Relaxed point defects in NiPt3Si4 (P21/m)

Each is one defect in a periodic cell, named by the atoms that it adds and removes. Nearby atoms may have rearranged, and its site needn't be the most stable one. Unless it was free, the lattice is the bulk crystal's, which may come from another functional.

Sb in place of one Ni atom (Ni11Pt36SbSi48), relaxed in r2SCAN:
96
Lattice="10.9507 0 0.0131 -16.4261 -10.6271 -0.0196 -43.7715 -21.2541 -11.8616" pbc="T T T"
Si -55.706 -30.996 -11.388
Si -50.205 -30.996 -11.378
Si -44.748 -27.464 -11.391
Si -50.236 -27.399 -11.43
Si -44.761 -23.965 -11.423
Si -39.272 -23.901 -11.384
Pt -51.985 -29.234 -10.729
Pt -46.505 -29.183 -10.716
Pt -46.524 -25.686 -10.699
Pt -41.048 -25.679 -10.692
Pt -41.03 -22.181 -10.709
Pt -35.559 -22.13 -10.709
Pt -32.828 -22.238 -10.061
Pt -32.828 -18.499 -10.061
Pt -43.781 -25.708 -10.009
Pt -38.305 -25.656 -10.003
Pt -38.281 -22.138 -9.991
Pt -27.331 -18.599 -9.978
Si -30.939 -20.369 -9.403
Si -42.074 -23.922 -9.301
Si -36.593 -23.923 -9.315
Si -36.549 -20.369 -9.308
Si -31.123 -16.815 -9.288
Si -25.642 -16.814 -9.302
Si -34.612 -22.264 -8.416
Si -34.612 -18.473 -8.416
Si -39.95 -22.167 -8.338
Si -28.999 -18.57 -8.325
Si -29.04 -15.081 -8.326
Si -23.565 -15.029 -8.32
Ni -43.814 -24.009 -7.764
Ni -32.864 -16.728 -7.751
Ni -38.307 -23.892 -7.749
Ni -38.218 -20.369 -7.741
Ni -27.357 -16.846 -7.736
Sb -32.697 -20.369 -7.475
Pt -35.508 -20.369 -7.122
Pt -29.895 -20.369 -7.118
Pt -30.084 -16.843 -7.081
Pt -24.64 -16.775 -7.073
Pt -24.609 -13.267 -7.074
Pt -19.164 -13.335 -7.067
Si -26.483 -18.594 -6.407
Si -26.517 -15.084 -6.396
Si -21.042 -15.026 -6.39
Si -21.008 -11.516 -6.4
Si -31.974 -18.258 -6.224
Si -15.548 -11.852 -6.204
Si -28.162 -20.369 -5.455
Si -28.218 -16.853 -5.483
Si -22.743 -13.257 -5.477
Si -22.805 -16.759 -5.445
Si -17.33 -13.351 -5.439
Si -17.421 -9.741 -5.021
Pt -30.084 -18.603 -4.795
Pt -24.647 -18.589 -4.806
Pt -19.177 -15.065 -4.791
Pt -24.652 -15.045 -4.797
Pt -19.171 -11.521 -4.799
Pt -13.658 -11.507 -4.776
Ni -21.908 -15.005 -4.152
Ni -16.433 -15.105 -4.145
Ni -16.428 -11.61 -4.051
Ni -10.942 -11.512 -4.127
Ni -10.942 -7.971 -4.127
Ni -5.477 -7.873 -4.038
Si -25.7 -16.818 -3.571
Si -20.224 -13.292 -3.565
Si -14.739 -9.741 -3.57
Si -9.291 -9.741 -3.566
Si -20.185 -16.82 -3.529
Si -14.71 -13.29 -3.523
Si -18.152 -15.072 -2.588
Si -23.627 -15.038 -2.594
Si -18.161 -11.534 -2.559
Si -12.669 -11.505 -2.568
Si -12.669 -7.978 -2.568
Si -7.21 -7.949 -2.546
Pt -21.909 -13.264 -1.915
Pt -16.44 -13.333 -1.916
Pt -16.414 -9.741 -1.897
Pt -10.944 -9.741 -1.885
Pt -10.958 -6.219 -1.902
Pt -5.489 -6.15 -1.903
Pt -13.676 -9.741 -1.191
Pt -8.19 -9.741 -1.189
Pt -8.225 -6.186 -1.191
Pt -2.737 -6.204 -1.176
Pt -2.749 -2.67 -1.185
Pt 2.738 -2.652 -1.169
Si -15.447 -11.538 -0.543
Si -9.968 -11.51 -0.516
Si -9.968 -7.973 -0.516
Si -4.496 -7.945 -0.53
Si -4.492 -4.411 -0.511
Si 0.983 -4.445 -0.504

Sb in place of one Pt atom (Ni12Pt35SbSi48), relaxed in r2SCAN:
96
Lattice="10.9507 0 0.0131 -16.4261 -10.6271 -0.0196 -43.7715 -21.2541 -11.8616" pbc="T T T"
Si -44.76 -27.456 -11.374
Si -50.242 -27.448 -11.357
Si -44.767 -23.916 -11.351
Si -39.284 -23.908 -11.368
Si -39.216 -20.369 -11.286
Si -33.793 -20.369 -11.297
Pt -51.984 -29.234 -10.687
Pt -46.516 -25.663 -10.673
Pt -41.041 -25.701 -10.667
Pt -35.558 -22.13 -10.667
Pt -46.508 -29.17 -10.645
Pt -41.032 -22.195 -10.638
Pt -43.773 -25.69 -9.989
Pt -38.298 -25.674 -9.982
Pt -38.291 -22.161 -9.954
Pt -32.8 -22.144 -9.922
Pt -32.8 -18.593 -9.922
Pt -27.34 -18.576 -9.941
Si -42.052 -23.95 -9.266
Si -36.573 -23.904 -9.282
Si -36.577 -20.369 -9.28
Si -31.085 -20.369 -9.287
Si -31.101 -16.787 -9.253
Si -25.623 -16.833 -9.269
Si -39.983 -22.149 -8.296
Si -34.52 -22.143 -8.303
Si -34.52 -18.594 -8.303
Si -29.033 -18.588 -8.283
Si -23.553 -15.061 -8.291
Si -29.028 -15.049 -8.297
Ni -43.783 -23.953 -7.757
Ni -38.297 -23.91 -7.737
Ni -38.293 -20.369 -7.714
Ni -32.82 -20.369 -7.717
Ni -32.833 -16.784 -7.744
Ni -27.347 -16.827 -7.724
Pt -35.551 -20.369 -7.082
Pt -30.081 -20.369 -7.092
Pt -30.072 -16.81 -7.065
Pt -24.622 -16.832 -7.063
Pt -24.597 -13.3 -7.058
Pt -19.147 -13.278 -7.057
Si -31.994 -18.562 -6.451
Si -26.485 -18.6 -6.403
Si -26.49 -15.067 -6.4
Si -21.015 -15.043 -6.393
Si -21.01 -11.51 -6.397
Si -15.568 -11.548 -6.431
Si -33.693 -20.369 -5.467
Si -28.232 -20.369 -5.454
Si -28.218 -16.834 -5.485
Si -22.758 -16.756 -5.506
Si -17.283 -13.354 -5.499
Si -22.743 -13.276 -5.478
Pt -30.153 -18.622 -4.843
Pt -24.626 -18.611 -4.789
Pt -24.639 -15.064 -4.789
Pt -19.164 -15.046 -4.783
Pt -19.151 -11.499 -4.782
Pt -13.727 -11.488 -4.823
Ni -16.461 -11.669 -4.185
Ni -10.915 -11.516 -4.154
Ni -10.915 -7.967 -4.154
Ni -5.51 -7.814 -4.172
Ni -16.421 -15.095 -4.14
Ni -21.896 -15.015 -4.147
Si -15.191 -9.741 -3.931
Si -25.659 -16.839 -3.559
Si -20.22 -16.823 -3.574
Si -20.183 -13.271 -3.552
Si -14.745 -13.287 -3.567
Si -9.238 -9.741 -3.542
Si -12.649 -11.688 -2.696
Si -12.649 -7.795 -2.696
Si -23.636 -15.061 -2.589
Si -18.16 -15.049 -2.582
Si -18.107 -11.515 -2.576
Si -7.156 -7.968 -2.563
Pt -16.441 -13.357 -1.907
Pt -21.89 -13.272 -1.906
Pt -10.939 -6.211 -1.893
Pt -5.491 -6.125 -1.894
Pt -16.327 -9.741 -1.764
Pt -10.837 -9.741 -1.799
Sb -13.633 -9.741 -1.407
Pt -8.121 -9.741 -1.187
Pt -8.208 -6.222 -1.166
Pt -2.745 -6.152 -1.162
Pt 2.731 -2.703 -1.156
Pt -2.733 -2.634 -1.159
Si -9.944 -7.963 -0.488
Si 0.992 -4.455 -0.478
Si -4.484 -4.401 -0.485
Si 6.482 -0.893 -0.468
Si -4.567 -7.827 -0.414
Si 0.908 -1.029 -0.408

Sb in place of one Si atom (Ni12Pt36SbSi47), relaxed in r2SCAN:
96
Lattice="10.9507 0 0.0131 -16.4261 -10.6271 -0.0196 -43.7715 -21.2541 -11.8616" pbc="T T T"
Si -55.71 -30.996 -11.385
Si -50.236 -27.448 -11.373
Si -44.759 -27.448 -11.365
Si -44.76 -23.916 -11.367
Si -39.283 -23.916 -11.359
Si -33.804 -20.369 -11.349
Pt -51.994 -29.219 -10.701
Pt -46.519 -29.225 -10.707
Pt -46.513 -25.685 -10.691
Pt -41.037 -25.679 -10.685
Pt -41.044 -22.139 -10.701
Pt -35.568 -22.145 -10.681
Pt -43.768 -25.679 -9.981
Pt -38.293 -25.686 -9.974
Pt -38.3 -22.145 -9.982
Pt -32.825 -22.146 -9.977
Pt -32.825 -18.592 -9.977
Pt -27.349 -18.592 -9.969
Si -42.048 -23.907 -9.3
Si -36.573 -23.915 -9.297
Si -36.556 -20.369 -9.313
Si -31.133 -20.369 -9.332
Si -31.097 -16.83 -9.287
Si -25.622 -16.822 -9.284
Si -40 -22.133 -8.339
Si -34.506 -22.147 -8.314
Si -34.506 -18.59 -8.314
Si -29.049 -18.605 -8.326
Si -29.035 -15.064 -8.313
Si -23.56 -15.046 -8.306
Ni -38.256 -20.369 -7.798
Ni -43.776 -23.915 -7.748
Ni -38.297 -23.936 -7.747
Ni -32.858 -20.369 -7.737
Ni -32.825 -16.822 -7.735
Ni -27.347 -16.801 -7.734
Pt -35.554 -20.369 -7.092
Pt -30.182 -20.369 -7.149
Pt -30.079 -16.829 -7.081
Pt -24.598 -16.817 -7.071
Pt -24.604 -13.281 -7.075
Pt -19.122 -13.293 -7.065
Si -26.415 -18.524 -6.458
Si -20.94 -11.586 -6.452
Si -32.004 -18.587 -6.424
Si -21.019 -15.068 -6.395
Si -26.494 -15.042 -6.401
Si -15.578 -11.523 -6.405
Si -33.717 -20.369 -5.478
Si -28.226 -16.798 -5.483
Si -22.752 -16.824 -5.467
Si -22.751 -13.312 -5.477
Si -17.277 -13.286 -5.461
Sb -11.785 -9.741 -5.379
Pt -24.632 -18.599 -4.789
Pt -30.188 -18.547 -4.79
Pt -24.639 -15.055 -4.798
Pt -19.164 -15.055 -4.791
Pt -13.762 -11.563 -4.77
Pt -19.157 -11.511 -4.783
Ni -21.9 -15.075 -4.142
Ni -16.424 -15.035 -4.135
Ni -10.892 -11.678 -4.067
Ni -16.449 -11.505 -4.14
Ni -5.498 -7.978 -4.127
Ni -10.892 -7.805 -4.067
Si -14.757 -9.741 -3.562
Si -25.665 -16.81 -3.545
Si -20.229 -16.794 -3.543
Si -20.189 -13.3 -3.539
Si -14.754 -13.316 -3.537
Si -9.205 -9.741 -3.502
Si -23.626 -15.055 -2.586
Si -18.15 -15.055 -2.579
Si -18.146 -11.515 -2.569
Si -12.664 -11.535 -2.574
Si -7.196 -7.968 -2.556
Si -12.664 -7.948 -2.574
Pt -21.9 -13.319 -1.879
Pt -16.434 -13.281 -1.89
Pt -16.424 -9.741 -1.892
Pt -10.931 -9.741 -1.885
Pt -10.949 -6.164 -1.866
Pt -5.483 -6.202 -1.877
Pt -13.668 -9.741 -1.209
Pt -8.197 -9.741 -1.166
Pt -8.207 -6.199 -1.178
Pt -2.735 -6.196 -1.172
Pt -2.732 -2.657 -1.171
Pt 2.741 -2.66 -1.165
Si -15.437 -11.511 -0.52
Si -9.969 -7.962 -0.503
Si -4.486 -7.972 -0.507
Si -4.488 -4.443 -0.483
Si 0.987 -4.413 -0.476
Si 6.457 -0.893 -0.484
